Relaxed structures: F-43m GaN(110) on Fm-3m RbCl(100)

3 cells of GaN(110) on 2 of RbCl(100), with [001] along [011]; the film is strained by +3.1% and −2.8% in the plane and −0.7% along its normal. The learned potential PET-MAD placed the film on the substrate, for up to three pairs of terminations. DFT then relaxed up to 6 Å on each side of the interface, with the rest of the substrate held and the rest of the film rigid, and the same atoms of each slab alone.

The interface (12 Cl, 36 Ga, 36 N and 12 Rb atoms), relaxed in r2SCAN+rVV10:
96
Lattice="4.634 0 0 0 9.268 0 0 0 50.4" pbc="T T F"
Cl 4.629 0.005 7.06
Rb 2.314 2.321 7.063
Cl 4.629 4.639 7.06
Rb 2.314 6.955 7.063
Rb 0.008 0.008 10.32
Cl 2.32 2.325 10.31
Rb 0.008 4.642 10.32
Cl 2.32 6.959 10.31
Cl 0 0 13.605
Rb 2.317 2.317 13.605
Cl 0 4.634 13.605
Rb 2.317 6.951 13.605
Rb 0 0 16.882
Cl 2.317 2.317 16.882
Rb 0 4.634 16.882
Cl 2.317 6.951 16.882
Cl 4.63 4.66 20.046
Cl 4.632 0.025 20.213
Rb 2.318 2.342 20.206
Rb 2.317 6.979 20.204
Rb 0.005 4.697 23.247
Rb 0.133 0.067 23.574
Cl 2.262 2.547 23.595
Cl 2.26 6.848 23.603
N 4.012 4.707 25.946
N 4.076 1.585 26.023
N 4.075 7.831 26.023
Ga 3.047 3.127 26.079
Ga 3.046 6.289 26.075
Ga 3.096 0.074 26.374
N 1.736 3.168 27.516
Ga 0.562 4.709 27.471
N 1.736 6.249 27.515
N 1.713 0.074 27.644
Ga 0.582 1.636 27.56
Ga 0.581 7.781 27.56
Ga 2.889 3.176 29.128
N 4.072 4.71 29.112
Ga 2.888 6.244 29.127
Ga 2.901 0.076 29.221
N 4.058 1.627 29.16
N 4.058 7.792 29.16
N 1.727 0.076 30.744
Ga 0.57 1.632 30.724
N 1.746 3.171 30.707
Ga 0.564 4.71 30.7
N 1.746 6.249 30.707
Ga 0.57 7.788 30.723
Ga 2.888 0.076 32.292
N 4.06 1.621 32.292
Ga 2.888 3.166 32.292
N 4.06 4.71 32.292
Ga 2.888 6.255 32.292
N 4.06 7.8 32.292
N 1.743 0.076 33.871
Ga 0.571 1.621 33.871
N 1.743 3.166 33.871
Ga 0.571 4.71 33.871
N 1.743 6.255 33.871
Ga 0.571 7.8 33.871
Ga 2.888 0.076 35.45
N 4.06 1.621 35.45
Ga 2.888 3.166 35.45
N 4.06 4.71 35.45
Ga 2.888 6.255 35.45
N 4.06 7.8 35.45
N 1.743 0.076 37.028
Ga 0.571 1.621 37.028
N 1.743 3.166 37.028
Ga 0.571 4.71 37.028
N 1.743 6.255 37.028
Ga 0.571 7.8 37.028
Ga 2.888 0.076 38.607
N 4.06 1.621 38.607
Ga 2.888 3.166 38.607
N 4.06 4.71 38.607
Ga 2.888 6.255 38.607
N 4.06 7.8 38.607
N 1.752 0.076 40.187
Ga 0.581 1.621 40.158
N 1.752 3.165 40.187
Ga 0.581 4.71 40.158
N 1.752 6.254 40.187
Ga 0.581 7.799 40.158
Ga 2.9 0.075 41.807
N 4.049 1.619 41.76
Ga 2.9 3.165 41.807
N 4.049 4.709 41.76
Ga 2.9 6.254 41.807
N 4.049 7.798 41.76
Ga 0.788 1.619 43.1
Ga 0.788 4.708 43.1
Ga 0.788 7.797 43.1
N 1.733 0.074 43.344
N 1.733 3.163 43.344
N 1.733 6.252 43.344

The strained slab of F-43m GaN(110) alone (36 Ga and 36 N atoms), relaxed in r2SCAN+rVV10:
72
Lattice="4.634 0 0 0 9.268 0 0 0 30.72" pbc="T T F"
N 4.053 1.622 6.676
N 4.053 4.711 6.676
N 4.053 7.801 6.676
Ga 3.104 0.077 6.915
Ga 3.104 3.167 6.915
Ga 3.104 6.256 6.915
Ga 0.581 1.623 8.216
Ga 0.581 4.712 8.216
Ga 0.581 7.801 8.216
N 1.73 0.078 8.26
N 1.73 3.167 8.26
N 1.73 6.257 8.26
N 4.065 1.623 9.839
N 4.065 4.713 9.839
N 4.065 7.802 9.839
Ga 2.894 0.079 9.861
Ga 2.894 3.168 9.861
Ga 2.894 6.257 9.861
N 1.74 0.079 11.419
Ga 0.569 1.624 11.411
N 1.74 3.168 11.419
Ga 0.569 4.713 11.411
N 1.74 6.258 11.419
Ga 0.569 7.802 11.411
Ga 2.889 0.079 12.989
N 4.061 1.624 12.989
Ga 2.889 3.168 12.989
N 4.061 4.713 12.989
Ga 2.889 6.258 12.989
N 4.061 7.803 12.989
N 1.744 0.079 14.568
Ga 0.572 1.624 14.568
N 1.744 3.169 14.568
Ga 0.572 4.713 14.568
N 1.744 6.258 14.568
Ga 0.572 7.803 14.568
Ga 2.889 0.079 16.147
N 4.061 1.624 16.146
Ga 2.889 3.168 16.147
N 4.061 4.713 16.146
Ga 2.889 6.258 16.147
N 4.061 7.803 16.146
N 1.744 0.079 17.725
Ga 0.572 1.624 17.725
N 1.744 3.169 17.725
Ga 0.572 4.713 17.725
N 1.744 6.258 17.725
Ga 0.572 7.803 17.725
Ga 2.889 0.079 19.304
N 4.061 1.624 19.304
Ga 2.889 3.168 19.304
N 4.061 4.713 19.304
Ga 2.889 6.258 19.304
N 4.061 7.803 19.304
N 1.753 0.079 20.884
Ga 0.582 1.624 20.854
N 1.753 3.168 20.884
Ga 0.582 4.713 20.854
N 1.753 6.257 20.884
Ga 0.582 7.802 20.854
Ga 2.901 0.078 22.504
N 4.051 1.622 22.457
Ga 2.901 3.168 22.504
N 4.051 4.712 22.457
Ga 2.901 6.257 22.504
N 4.051 7.801 22.457
Ga 0.789 1.622 23.797
Ga 0.789 4.711 23.797
Ga 0.789 7.8 23.797
N 1.734 0.077 24.041
N 1.734 3.166 24.041
N 1.734 6.255 24.041
